Relaxed structures from a DFT study of Ca in place of Ba at the 180° domain wall on (100) in tetragonal BaTiO3

They can include metastable forms and reference structures, such as a clean host or a free molecule. Learned potentials proposed many of the starting structures, and made any amorphous part.

The defect with the wall at one place (Ba35CaO108Ti36), relaxed in r2SCAN+rVV10:
180
Lattice="8.3186 0 0 0 7.8106 0 -0.0004 0 35.1627" pbc="T T T"
O 2.117 0.018 1.948
O 6.276 0.018 1.948
O 2.117 3.924 1.947
O 6.276 3.924 1.948
O 0.105 1.971 1.954
Ti 1.935 1.972 1.953
O 4.263 1.971 1.954
Ti 6.094 1.972 1.951
O 0.105 5.876 1.954
Ti 1.935 5.877 1.953
O 4.263 5.877 1.954
Ti 6.094 5.877 1.951
Ba 4.089 0.019 3.908
Ba 8.247 0.019 3.908
O 2.112 1.971 3.907
O 6.272 1.971 3.908
Ba 4.089 3.924 3.908
Ba 8.247 3.924 3.908
O 2.112 5.876 3.907
O 6.272 5.876 3.908
O 2.112 0.019 5.864
O 6.271 0.019 5.864
O 0.105 1.971 5.864
Ti 1.93 1.971 5.864
O 4.264 1.971 5.864
Ti 6.089 1.971 5.864
O 2.112 3.924 5.864
O 6.271 3.924 5.864
O 0.105 5.877 5.864
Ti 1.93 5.876 5.864
O 4.264 5.877 5.864
Ti 6.089 5.876 5.864
Ba 4.089 0.019 7.821
Ba 8.247 0.019 7.821
O 2.112 1.971 7.82
O 6.272 1.971 7.82
Ba 4.089 3.924 7.821
Ba 8.247 3.924 7.821
O 2.112 5.876 7.82
O 6.272 5.876 7.82
O 2.117 0.019 9.78
O 6.276 0.018 9.779
O 0.105 1.971 9.774
Ti 1.935 1.971 9.775
O 4.263 1.971 9.774
Ti 6.093 1.972 9.777
O 2.117 3.924 9.78
O 6.276 3.924 9.78
O 0.105 5.876 9.774
Ti 1.935 5.877 9.775
O 4.263 5.876 9.774
Ti 6.093 5.877 9.777
Ba 4.146 0.019 11.736
Ba 8.303 0.019 11.736
O 2.065 1.971 11.736
O 6.224 1.971 11.734
Ba 4.146 3.924 11.736
Ba 8.303 3.924 11.735
O 2.065 5.877 11.736
O 6.224 5.876 11.734
O 2.014 0.018 13.692
O 6.173 0.018 13.69
Ti 2.196 1.972 13.692
O 4.026 1.971 13.697
Ti 6.355 1.972 13.697
O 8.186 1.971 13.697
O 2.014 3.924 13.69
O 6.173 3.923 13.689
Ti 2.196 5.877 13.692
O 4.026 5.876 13.697
Ti 6.356 5.877 13.697
O 8.186 5.877 13.697
Ba 0.041 0.019 15.65
O 6.177 1.972 15.649
Ba 0.041 3.924 15.649
O 6.177 5.876 15.649
Ba 4.203 0.019 15.651
O 2.02 1.973 15.652
Ba 4.203 3.924 15.652
O 2.02 5.874 15.652
O 2.02 0.018 17.604
O 6.18 0.019 17.603
Ti 2.199 1.974 17.602
O 4.024 1.973 17.614
Ti 6.363 1.972 17.612
O 8.187 1.977 17.602
O 2.019 3.923 17.611
O 6.178 3.924 17.607
Ti 2.199 5.876 17.602
O 4.024 5.875 17.614
Ti 6.363 5.877 17.612
O 8.187 5.871 17.602
Ba 0.039 0.019 19.559
Ba 4.204 0.019 19.558
O 1.996 1.965 19.561
O 6.199 1.969 19.562
Ba 0.031 3.924 19.566
Ba 4.218 3.924 19.571
O 1.996 5.88 19.561
O 6.199 5.879 19.562
O 1.983 0.017 21.544
O 6.143 0.019 21.5
Ti 6.388 1.941 21.537
Ti 2.181 1.97 21.503
O 4.002 1.975 21.505
O 1.99 3.923 21.52
O 6.232 3.924 21.509
Ti 2.181 5.881 21.503
O 4.002 5.872 21.505
Ti 6.388 5.907 21.536
O 8.202 1.885 21.581
O 8.202 5.963 21.581
Ca 0.389 0.019 23.446
Ba 4.205 0.019 23.446
O 1.968 1.919 23.446
O 6.132 1.975 23.446
Ba 0.036 3.924 23.446
Ba 4.206 3.925 23.446
O 1.968 5.925 23.445
O 6.133 5.873 23.446
O 1.981 0.017 25.347
O 8.203 1.887 25.311
O 8.203 5.96 25.312
O 6.145 0.018 25.392
Ti 6.389 1.942 25.356
Ti 2.18 1.971 25.389
O 4.001 1.975 25.387
O 1.99 3.922 25.371
O 6.232 3.924 25.383
Ti 2.18 5.881 25.389
O 4.001 5.873 25.387
Ti 6.388 5.907 25.356
Ba 0.039 0.019 27.332
Ba 4.204 0.019 27.333
O 1.996 1.965 27.331
O 6.198 1.968 27.329
Ba 0.031 3.924 27.326
Ba 4.218 3.925 27.32
O 1.996 5.88 27.331
O 6.198 5.879 27.329
O 2.02 0.018 29.287
O 6.18 0.018 29.288
Ti 2.199 1.974 29.289
O 4.024 1.972 29.277
Ti 6.363 1.972 29.28
O 8.187 1.977 29.289
O 2.019 3.923 29.28
O 6.177 3.923 29.284
Ti 2.199 5.877 29.289
O 4.024 5.875 29.277
Ti 6.363 5.877 29.279
O 8.187 5.871 29.289
Ba 0.041 0.019 31.241
Ba 4.202 0.019 31.24
O 2.02 1.972 31.239
O 6.176 1.971 31.242
Ba 0.04 3.924 31.243
Ba 4.203 3.924 31.239
O 2.02 5.874 31.239
O 6.176 5.875 31.242
O 2.014 0.018 33.198
O 6.173 0.018 33.201
Ti 2.196 1.972 33.199
O 4.026 1.971 33.194
Ti 6.355 1.972 33.194
O 8.186 1.971 33.194
O 2.014 3.923 33.2
O 6.173 3.924 33.202
Ti 2.196 5.877 33.199
O 4.026 5.876 33.194
Ti 6.355 5.877 33.194
O 8.186 5.877 33.194
Ba 4.146 0.019 35.156
Ba 8.303 0.019 35.156
O 2.065 1.97 35.154
O 6.224 1.971 35.156
Ba 4.146 3.924 35.156
Ba 8.303 3.924 35.156
O 2.065 5.877 35.154
O 6.224 5.876 35.156

The defect with the wall at one place (Ba35CaO108Ti36), relaxed in r2SCAN+rVV10:
180
Lattice="8.3186 0 0 0 7.8106 0 -0.0004 0 35.1627" pbc="T T T"
Ba 4.144 0.018 0.013
Ba 8.306 0.018 0.013
O 2.066 1.97 0.012
O 6.225 1.97 0.013
Ba 4.144 3.924 0.013
Ba 8.306 3.924 0.013
O 2.066 5.875 0.012
O 6.225 5.876 0.013
O 2.118 0.017 1.968
O 6.276 0.018 1.97
O 0.104 1.97 1.974
Ti 1.935 1.971 1.974
O 4.264 1.97 1.974
Ti 6.094 1.971 1.97
O 2.117 3.922 1.967
O 6.277 3.923 1.968
O 0.104 5.876 1.975
Ti 1.935 5.877 1.974
O 4.264 5.876 1.974
Ti 6.094 5.876 1.97
Ba 4.088 0.018 3.928
Ba 8.249 0.018 3.927
O 2.114 1.971 3.926
O 6.27 1.972 3.929
Ba 4.087 3.923 3.929
Ba 8.25 3.923 3.926
O 2.114 5.875 3.927
O 6.27 5.874 3.929
O 2.111 0.018 5.88
O 6.27 0.018 5.881
O 0.103 1.976 5.88
Ti 1.927 1.97 5.89
O 4.266 1.972 5.892
Ti 6.091 1.971 5.88
O 2.113 3.924 5.885
O 6.271 3.924 5.889
O 0.103 5.87 5.88
Ti 1.927 5.875 5.889
O 4.266 5.874 5.891
Ti 6.092 5.873 5.88
Ba 4.086 0.017 7.835
Ba 8.251 0.017 7.836
O 2.092 1.969 7.84
O 6.295 1.965 7.838
Ba 4.072 3.923 7.849
Ba 8.259 3.922 7.843
O 2.092 5.88 7.84
O 6.295 5.88 7.838
O 2.147 0.02 9.777
O 6.308 0.017 9.822
Ti 1.903 1.938 9.814
O 4.288 1.975 9.782
Ti 6.11 1.968 9.78
O 2.058 3.926 9.786
O 6.301 3.922 9.798
Ti 1.902 5.903 9.814
O 4.289 5.872 9.781
Ti 6.11 5.878 9.78
O 0.089 1.884 9.859
O 0.088 5.962 9.859
Ba 4.086 0.018 11.723
Ca 7.902 0.016 11.722
O 6.322 1.919 11.723
O 2.159 1.979 11.723
Ba 4.085 3.924 11.723
Ba 8.254 3.921 11.723
O 2.158 5.875 11.722
O 6.322 5.923 11.723
O 6.309 0.016 13.624
O 0.088 1.885 13.588
Ti 1.902 1.938 13.633
O 6.301 3.921 13.649
Ti 1.901 5.903 13.632
O 0.088 5.961 13.587
O 2.146 0.021 13.668
O 4.289 1.974 13.664
Ti 6.11 1.968 13.666
O 2.058 3.928 13.66
O 4.29 5.872 13.664
Ti 6.11 5.879 13.665
Ba 4.086 0.018 15.61
Ba 8.252 0.017 15.609
O 2.092 1.971 15.604
O 6.294 1.963 15.608
Ba 4.072 3.924 15.596
Ba 8.26 3.922 15.602
O 2.092 5.882 15.605
O 6.295 5.878 15.608
O 2.111 0.02 17.564
O 6.27 0.016 17.564
O 0.103 1.976 17.566
Ti 1.927 1.97 17.557
O 4.266 1.972 17.554
Ti 6.091 1.974 17.566
O 2.113 3.925 17.56
O 6.271 3.921 17.557
O 0.103 5.87 17.566
Ti 1.928 5.874 17.556
O 4.266 5.875 17.554
Ti 6.092 5.876 17.566
Ba 4.088 0.018 19.517
Ba 8.249 0.018 19.518
O 2.114 1.972 19.518
O 6.271 1.971 19.516
Ba 4.087 3.924 19.516
Ba 8.25 3.923 19.52
O 2.114 5.876 19.518
O 6.27 5.873 19.516
O 2.117 0.018 21.477
O 6.276 0.018 21.476
O 0.104 1.97 21.47
Ti 1.935 1.972 21.471
O 4.264 1.971 21.471
Ti 6.094 1.971 21.475
O 2.117 3.923 21.477
O 6.276 3.923 21.477
O 0.104 5.876 21.47
Ti 1.935 5.877 21.471
O 4.264 5.876 21.471
Ti 6.094 5.876 21.475
Ba 4.144 0.019 23.433
Ba 8.305 0.019 23.432
O 2.066 1.97 23.432
O 6.225 1.97 23.432
Ba 4.144 3.924 23.433
Ba 8.305 3.924 23.433
O 2.066 5.875 23.433
O 6.225 5.876 23.432
O 2.014 0.017 25.387
O 6.173 0.017 25.387
Ti 2.196 1.972 25.391
O 4.027 1.971 25.393
Ti 6.356 1.972 25.392
O 8.186 1.971 25.394
O 2.014 3.922 25.387
O 6.173 3.922 25.387
Ti 2.197 5.878 25.391
O 4.027 5.876 25.393
Ti 6.356 5.878 25.392
O 8.186 5.876 25.394
Ba 0.043 0.019 27.347
Ba 4.201 0.019 27.347
O 2.019 1.97 27.347
O 6.178 1.969 27.347
Ba 0.043 3.924 27.347
Ba 4.201 3.924 27.347
O 2.019 5.875 27.347
O 6.178 5.875 27.348
O 2.02 0.017 29.303
O 6.179 0.016 29.304
Ti 2.202 1.973 29.304
O 4.026 1.97 29.304
Ti 6.361 1.973 29.304
O 8.185 1.97 29.304
O 2.02 3.922 29.303
O 6.179 3.922 29.304
Ti 2.202 5.878 29.304
O 4.026 5.876 29.304
Ti 6.361 5.879 29.304
O 8.185 5.876 29.304
Ba 0.043 0.019 31.26
Ba 4.201 0.019 31.261
O 2.019 1.97 31.259
O 6.178 1.97 31.26
Ba 0.043 3.924 31.26
Ba 4.201 3.924 31.261
O 2.019 5.875 31.26
O 6.178 5.875 31.26
O 2.014 0.017 33.22
O 6.173 0.017 33.22
Ti 2.197 1.972 33.217
O 4.027 1.971 33.214
Ti 6.356 1.972 33.215
O 8.186 1.971 33.214
O 2.014 3.922 33.22
O 6.173 3.923 33.221
Ti 2.197 5.878 33.217
O 4.027 5.876 33.214
Ti 6.356 5.877 33.215
O 8.186 5.876 33.214

The defect with the wall at one place (Ba35CaO108Ti36), relaxed in r2SCAN+rVV10:
180
Lattice="8.3186 0 0 0 7.8106 0 -0.0004 0 35.1627" pbc="T T T"
Ba 4.146 0.019 0.005
Ba 8.304 0.019 0.005
O 2.066 1.972 0.005
O 6.225 1.971 0.004
Ba 4.146 3.925 0.005
Ba 8.304 3.925 0.005
O 2.066 5.877 0.005
O 6.225 5.877 0.004
O 2.117 0.019 1.96
O 6.276 0.019 1.959
O 0.105 1.972 1.966
Ti 1.935 1.972 1.963
O 4.263 1.972 1.966
Ti 6.094 1.972 1.965
O 2.117 3.924 1.961
O 6.276 3.924 1.959
O 0.105 5.877 1.966
Ti 1.935 5.877 1.963
O 4.263 5.877 1.966
Ti 6.093 5.877 1.965
Ba 4.09 0.019 3.92
Ba 8.247 0.019 3.919
O 2.113 1.971 3.921
O 6.271 1.971 3.919
Ba 4.09 3.924 3.92
Ba 8.247 3.924 3.919
O 2.113 5.877 3.921
O 6.271 5.877 3.919
O 2.112 0.019 5.878
O 6.27 0.019 5.874
O 0.107 1.971 5.876
Ti 1.931 1.972 5.873
O 4.263 1.972 5.876
Ti 6.087 1.972 5.879
O 2.112 3.925 5.876
O 6.27 3.924 5.874
O 0.107 5.878 5.876
Ti 1.931 5.877 5.873
O 4.263 5.877 5.876
Ti 6.087 5.877 5.879
Ba 4.091 0.019 7.835
Ba 8.246 0.019 7.83
O 2.114 1.975 7.834
O 6.27 1.972 7.83
Ba 4.092 3.924 7.836
Ba 8.245 3.924 7.828
O 2.114 5.875 7.834
O 6.27 5.876 7.83
O 2.113 0.02 9.789
O 6.276 0.018 9.788
O 0.102 1.978 9.78
Ti 1.931 1.972 9.781
O 4.265 1.972 9.794
Ti 6.097 1.972 9.796
O 2.12 3.925 9.798
O 6.275 3.924 9.79
O 0.102 5.87 9.78
Ti 1.931 5.874 9.781
O 4.265 5.877 9.794
Ti 6.097 5.878 9.795
Ba 4.144 0.019 11.744
Ba 8.304 0.019 11.743
O 2.046 1.966 11.746
O 6.247 1.97 11.745
Ba 8.294 3.924 11.749
O 2.046 5.884 11.746
O 6.247 5.877 11.745
Ba 4.158 3.925 11.756
O 1.978 0.019 13.729
O 6.134 0.019 13.678
Ti 6.383 1.94 13.723
Ti 2.177 1.97 13.691
O 4.003 1.977 13.696
O 1.982 3.925 13.703
O 6.225 3.925 13.694
Ti 2.176 5.88 13.691
O 4.002 5.872 13.696
Ti 6.383 5.906 13.723
O 8.201 1.884 13.77
O 8.201 5.964 13.77
Ca 0.388 0.018 15.633
Ba 4.204 0.019 15.634
O 1.968 1.922 15.634
O 6.134 1.974 15.633
Ba 0.035 3.923 15.633
Ba 4.205 3.925 15.634
O 1.968 5.927 15.634
O 6.133 5.875 15.633
O 1.982 0.02 17.535
Ti 6.388 1.941 17.544
O 8.202 1.887 17.5
Ti 6.388 5.907 17.544
O 8.202 5.963 17.498
O 6.144 0.019 17.58
Ti 2.18 1.968 17.577
O 4.002 1.976 17.575
O 1.989 3.925 17.559
O 6.232 3.925 17.569
Ti 2.18 5.879 17.577
O 4.001 5.874 17.575
Ba 0.039 0.019 19.52
Ba 4.204 0.019 19.521
O 1.996 1.968 19.518
O 6.198 1.969 19.517
Ba 0.031 3.924 19.513
Ba 4.218 3.924 19.508
O 1.996 5.883 19.518
O 6.199 5.879 19.516
O 2.02 0.019 21.475
O 6.18 0.019 21.476
Ti 2.199 1.973 21.478
O 4.024 1.973 21.465
Ti 6.363 1.972 21.468
O 8.187 1.977 21.477
O 2.019 3.925 21.467
O 6.177 3.924 21.472
Ti 2.199 5.875 21.478
O 4.024 5.876 21.465
Ti 6.363 5.877 21.468
O 8.187 5.871 21.477
Ba 0.042 0.019 23.429
Ba 4.203 0.019 23.428
O 2.019 1.974 23.427
O 6.175 1.972 23.43
Ba 0.041 3.925 23.43
Ba 4.204 3.924 23.427
O 2.019 5.875 23.427
O 6.176 5.876 23.43
O 2.02 0.019 25.382
O 6.179 0.019 25.385
Ti 2.201 1.973 25.387
O 4.026 1.972 25.384
Ti 6.36 1.972 25.382
O 8.185 1.971 25.384
O 2.02 3.924 25.384
O 6.179 3.924 25.386
Ti 2.201 5.878 25.387
O 4.026 5.877 25.384
Ti 6.36 5.878 25.382
O 8.185 5.877 25.384
Ba 0.042 0.02 27.34
Ba 4.203 0.02 27.341
O 2.018 1.971 27.339
O 6.177 1.971 27.341
Ba 0.042 3.925 27.34
Ba 4.203 3.925 27.341
O 2.018 5.877 27.339
O 6.177 5.877 27.341
O 2.019 0.019 29.296
O 6.179 0.018 29.297
Ti 2.201 1.973 29.297
O 4.025 1.972 29.296
Ti 6.361 1.973 29.295
O 8.186 1.972 29.296
O 2.019 3.924 29.296
O 6.179 3.924 29.297
Ti 2.201 5.878 29.297
O 4.025 5.877 29.296
Ti 6.361 5.878 29.296
O 8.186 5.877 29.296
Ba 0.042 0.02 31.253
Ba 4.202 0.02 31.253
O 2.018 1.971 31.252
O 6.178 1.971 31.252
Ba 0.042 3.925 31.253
Ba 4.202 3.925 31.253
O 2.018 5.877 31.252
O 6.178 5.877 31.252
O 2.014 0.019 33.212
O 6.173 0.019 33.212
Ti 2.196 1.973 33.209
O 4.026 1.972 33.206
Ti 6.356 1.973 33.209
O 8.186 1.972 33.206
O 2.014 3.924 33.212
O 6.173 3.924 33.212
Ti 2.196 5.878 33.208
O 4.026 5.877 33.206
Ti 6.356 5.878 33.209
O 8.186 5.877 33.206

The defect with the wall at one place (Ba35CaO108Ti36), relaxed in r2SCAN+rVV10:
180
Lattice="8.3186 0 0 0 7.8106 0 -0.0004 0 35.1627" pbc="T T T"
Ba 4.145 0.019 0.004
Ba 8.303 0.019 0.005
O 2.064 1.972 0.004
O 6.224 1.971 0.004
Ba 4.145 3.925 0.004
Ba 8.303 3.925 0.005
O 2.064 5.877 0.004
O 6.224 5.877 0.004
O 2.114 0.019 1.959
O 6.274 0.019 1.959
O 0.102 1.972 1.966
Ti 1.932 1.972 1.963
O 4.261 1.972 1.965
Ti 6.091 1.972 1.964
O 2.114 3.924 1.96
O 6.274 3.924 1.959
O 0.102 5.877 1.966
Ti 1.932 5.877 1.964
O 4.261 5.877 1.965
Ti 6.091 5.877 1.964
Ba 4.085 0.019 3.919
Ba 8.244 0.019 3.919
O 2.109 1.972 3.92
O 6.268 1.971 3.919
Ba 4.085 3.925 3.919
Ba 8.244 3.925 3.919
O 2.109 5.877 3.92
O 6.268 5.877 3.919
O 2.106 0.019 5.876
O 6.265 0.019 5.874
O 0.101 1.971 5.875
Ti 1.925 1.972 5.875
O 4.258 1.972 5.875
Ti 6.082 1.972 5.876
O 2.106 3.925 5.875
O 6.265 3.924 5.873
O 0.101 5.878 5.875
Ti 1.925 5.877 5.875
O 4.258 5.877 5.875
Ti 6.083 5.877 5.876
Ba 4.081 0.019 7.833
Ba 8.24 0.019 7.83
O 2.108 1.973 7.832
O 6.264 1.973 7.829
Ba 4.081 3.924 7.833
Ba 8.24 3.924 7.829
O 2.108 5.876 7.832
O 6.264 5.876 7.829
O 2.103 0.02 9.787
O 6.26 0.019 9.781
O 0.097 1.977 9.782
Ti 1.921 1.971 9.786
O 4.255 1.972 9.793
Ti 6.081 1.972 9.787
O 2.106 3.925 9.793
O 6.261 3.924 9.787
O 0.097 5.872 9.782
Ti 1.921 5.875 9.786
O 4.255 5.877 9.793
Ti 6.081 5.877 9.787
Ba 4.078 0.019 11.746
Ba 8.238 0.019 11.74
O 2.084 1.968 11.748
O 6.28 1.969 11.735
Ba 8.239 3.924 11.743
O 2.084 5.882 11.748
O 6.28 5.881 11.735
Ba 4.079 3.924 11.757
O 2.095 0.019 13.713
O 6.279 0.02 13.707
O 0.072 1.897 13.75
Ti 1.901 1.956 13.702
O 4.27 1.973 13.685
Ti 6.113 1.952 13.694
O 2.063 3.925 13.705
O 6.296 3.926 13.693
Ti 1.902 5.893 13.702
O 4.27 5.876 13.685
Ti 6.113 5.89 13.694
O 0.072 5.952 13.75
Ba 4.156 0.018 15.629
O 2.038 1.934 15.629
O 6.22 1.964 15.635
Ba 4.148 3.923 15.628
Ba 8.3 3.924 15.627
O 2.037 5.916 15.629
O 6.22 5.887 15.635
Ca 0.173 0.017 15.668
O 1.977 0.019 17.527
Ti 6.392 1.944 17.541
O 8.219 1.887 17.501
Ti 6.392 5.902 17.542
O 8.219 5.962 17.501
O 6.17 0.02 17.567
Ti 2.182 1.964 17.576
O 4.014 1.971 17.576
O 1.993 3.925 17.557
O 6.234 3.925 17.569
Ti 2.182 5.883 17.577
O 4.014 5.878 17.575
Ba 0.047 0.019 19.526
Ba 4.214 0.019 19.52
O 2.008 1.966 19.519
O 6.208 1.968 19.518
Ba 0.042 3.924 19.513
Ba 4.223 3.924 19.506
O 2.008 5.884 19.519
O 6.208 5.882 19.518
O 2.029 0.02 21.476
O 6.188 0.019 21.478
Ti 2.208 1.972 21.478
O 4.033 1.973 21.466
Ti 6.37 1.972 21.468
O 8.195 1.978 21.478
O 2.028 3.925 21.466
O 6.185 3.924 21.472
Ti 2.208 5.875 21.479
O 4.033 5.876 21.466
Ti 6.37 5.876 21.468
O 8.195 5.871 21.478
Ba 0.049 0.019 23.429
Ba 4.21 0.019 23.428
O 2.026 1.974 23.427
O 6.182 1.973 23.431
Ba 0.048 3.925 23.43
Ba 4.211 3.924 23.428
O 2.026 5.875 23.427
O 6.182 5.876 23.431
O 2.026 0.019 25.382
O 6.184 0.019 25.386
Ti 2.207 1.973 25.388
O 4.031 1.972 25.385
Ti 6.366 1.972 25.382
O 8.191 1.971 25.384
O 2.025 3.924 25.384
O 6.185 3.924 25.387
Ti 2.207 5.877 25.388
O 4.031 5.877 25.385
Ti 6.366 5.878 25.382
O 8.191 5.877 25.384
Ba 0.046 0.02 27.34
Ba 4.207 0.02 27.341
O 2.022 1.971 27.339
O 6.181 1.971 27.342
Ba 0.046 3.925 27.34
Ba 4.207 3.925 27.341
O 2.022 5.877 27.339
O 6.181 5.877 27.342
O 2.022 0.019 29.296
O 6.182 0.019 29.298
Ti 2.203 1.973 29.298
O 4.028 1.972 29.297
Ti 6.364 1.972 29.295
O 8.189 1.972 29.296
O 2.022 3.924 29.295
O 6.182 3.924 29.298
Ti 2.204 5.878 29.298
O 4.028 5.877 29.297
Ti 6.364 5.878 29.295
O 8.189 5.877 29.296
Ba 0.043 0.019 31.253
Ba 4.204 0.019 31.253
O 2.02 1.971 31.251
O 6.179 1.971 31.253
Ba 0.043 3.925 31.253
Ba 4.204 3.925 31.253
O 2.02 5.877 31.251
O 6.179 5.877 31.253
O 2.014 0.019 33.212
O 6.173 0.019 33.212
Ti 2.196 1.972 33.209
O 4.026 1.972 33.206
Ti 6.356 1.973 33.208
O 8.186 1.972 33.206
O 2.014 3.924 33.212
O 6.173 3.924 33.212
Ti 2.196 5.878 33.209
O 4.026 5.877 33.206
Ti 6.356 5.878 33.208
O 8.186 5.877 33.206

The defect with the wall at one place (Ba35CaO108Ti36), relaxed in r2SCAN+rVV10:
180
Lattice="8.3186 0 0 0 7.8106 0 -0.0004 0 35.1627" pbc="T T T"
Ba 4.144 0.02 0.006
Ba 8.305 0.019 0.005
O 2.066 1.972 0.006
O 6.225 1.971 0.006
Ba 4.144 3.925 0.006
Ba 8.305 3.925 0.005
O 2.065 5.877 0.005
O 6.225 5.877 0.006
O 2.117 0.019 1.96
O 6.277 0.019 1.962
O 0.104 1.972 1.967
Ti 1.934 1.972 1.965
O 4.265 1.972 1.967
Ti 6.094 1.972 1.963
O 2.117 3.924 1.96
O 6.277 3.924 1.962
O 0.104 5.877 1.967
Ti 1.934 5.877 1.966
O 4.265 5.877 1.967
Ti 6.095 5.878 1.964
Ba 4.088 0.019 3.919
Ba 8.249 0.019 3.921
O 2.113 1.972 3.92
O 6.272 1.971 3.922
Ba 4.088 3.925 3.92
Ba 8.249 3.924 3.921
O 2.113 5.877 3.92
O 6.272 5.877 3.922
O 2.112 0.019 5.875
O 6.27 0.019 5.879
O 0.105 1.971 5.877
Ti 1.93 1.972 5.879
O 4.265 1.972 5.877
Ti 6.089 1.972 5.874
O 2.111 3.925 5.875
O 6.271 3.924 5.877
O 0.105 5.878 5.877
Ti 1.93 5.877 5.879
O 4.265 5.877 5.877
Ti 6.089 5.877 5.874
Ba 4.087 0.019 7.833
Ba 8.248 0.019 7.832
O 2.115 1.973 7.831
O 6.271 1.973 7.834
Ba 4.086 3.925 7.834
Ba 8.249 3.924 7.831
O 2.115 5.877 7.831
O 6.271 5.875 7.834
O 2.111 0.02 9.785
O 6.27 0.019 9.786
O 0.103 1.977 9.784
Ti 1.928 1.97 9.793
O 4.266 1.973 9.796
Ti 6.091 1.974 9.783
O 2.113 3.925 9.789
O 6.271 3.924 9.794
O 0.103 5.872 9.783
Ti 1.927 5.875 9.793
O 4.266 5.876 9.796
Ti 6.091 5.876 9.784
Ba 4.086 0.019 11.74
Ba 8.251 0.018 11.741
O 2.092 1.97 11.744
O 6.295 1.967 11.742
Ba 8.259 3.924 11.747
O 2.091 5.88 11.744
O 6.295 5.881 11.742
Ba 4.072 3.924 11.753
O 2.146 0.02 13.68
O 6.308 0.019 13.726
Ti 1.901 1.941 13.717
O 4.288 1.976 13.686
Ti 6.11 1.967 13.683
O 2.058 3.925 13.691
O 6.301 3.925 13.702
Ti 1.901 5.907 13.718
O 4.289 5.873 13.685
Ti 6.11 5.877 13.684
O 0.088 1.887 13.761
O 0.087 5.963 13.762
Ba 4.086 0.018 15.627
Ca 7.902 0.018 15.628
O 6.321 1.922 15.627
O 2.156 1.975 15.628
Ba 4.085 3.924 15.627
Ba 8.255 3.923 15.629
O 2.156 5.876 15.627
O 6.321 5.927 15.627
O 6.312 0.019 17.532
O 0.089 1.885 17.491
Ti 1.907 1.939 17.538
Ti 1.907 5.905 17.538
O 0.089 5.964 17.491
O 2.156 0.02 17.582
O 4.287 1.977 17.564
Ti 6.113 1.968 17.57
O 2.064 3.926 17.567
O 6.307 3.924 17.558
O 4.287 5.872 17.564
Ti 6.113 5.879 17.57
Ba 4.146 0.018 19.517
Ba 8.305 0.019 19.518
O 2.043 1.972 19.516
O 6.244 1.965 19.515
Ba 4.132 3.924 19.505
Ba 8.314 3.924 19.512
O 2.042 5.879 19.516
O 6.244 5.883 19.515
O 2.014 0.02 21.473
O 6.177 0.019 21.472
Ti 2.193 1.971 21.466
O 4.025 1.972 21.467
Ti 6.359 1.974 21.48
O 8.188 1.978 21.481
O 2.015 3.925 21.47
O 6.17 3.924 21.462
Ti 2.193 5.876 21.466
O 4.025 5.877 21.467
Ti 6.359 5.875 21.48
O 8.188 5.87 21.481
Ba 0.044 0.019 23.431
Ba 4.199 0.019 23.426
O 2.02 1.972 23.431
O 6.176 1.974 23.427
Ba 0.045 3.925 23.433
Ba 4.198 3.924 23.425
O 2.02 5.877 23.431
O 6.176 5.874 23.427
O 2.02 0.019 25.386
O 6.178 0.019 25.382
Ti 2.203 1.972 25.382
O 4.027 1.972 25.385
Ti 6.359 1.973 25.388
O 8.184 1.971 25.385
O 2.02 3.924 25.387
O 6.178 3.924 25.384
Ti 2.202 5.878 25.382
O 4.027 5.877 25.385
Ti 6.359 5.878 25.388
O 8.184 5.877 25.386
Ba 0.044 0.02 27.341
Ba 4.201 0.02 27.341
O 2.018 1.971 27.342
O 6.177 1.971 27.34
Ba 0.044 3.925 27.342
Ba 4.201 3.925 27.341
O 2.018 5.877 27.342
O 6.177 5.877 27.34
O 2.02 0.019 29.298
O 6.179 0.019 29.297
Ti 2.202 1.973 29.296
O 4.026 1.972 29.297
Ti 6.36 1.973 29.298
O 8.184 1.972 29.297
O 2.02 3.924 29.298
O 6.179 3.924 29.297
Ti 2.201 5.878 29.296
O 4.026 5.877 29.297
Ti 6.36 5.878 29.298
O 8.184 5.877 29.297
Ba 0.043 0.02 31.254
Ba 4.201 0.02 31.253
O 2.019 1.971 31.254
O 6.178 1.971 31.253
Ba 0.043 3.925 31.254
Ba 4.201 3.925 31.253
O 2.018 5.877 31.254
O 6.178 5.877 31.253
O 2.014 0.019 33.213
O 6.173 0.019 33.213
Ti 2.197 1.973 33.209
O 4.027 1.972 33.207
Ti 6.355 1.973 33.209
O 8.185 1.972 33.207
O 2.014 3.924 33.213
O 6.173 3.924 33.213
Ti 2.197 5.878 33.209
O 4.027 5.877 33.207
Ti 6.355 5.878 33.209
O 8.185 5.877 33.207
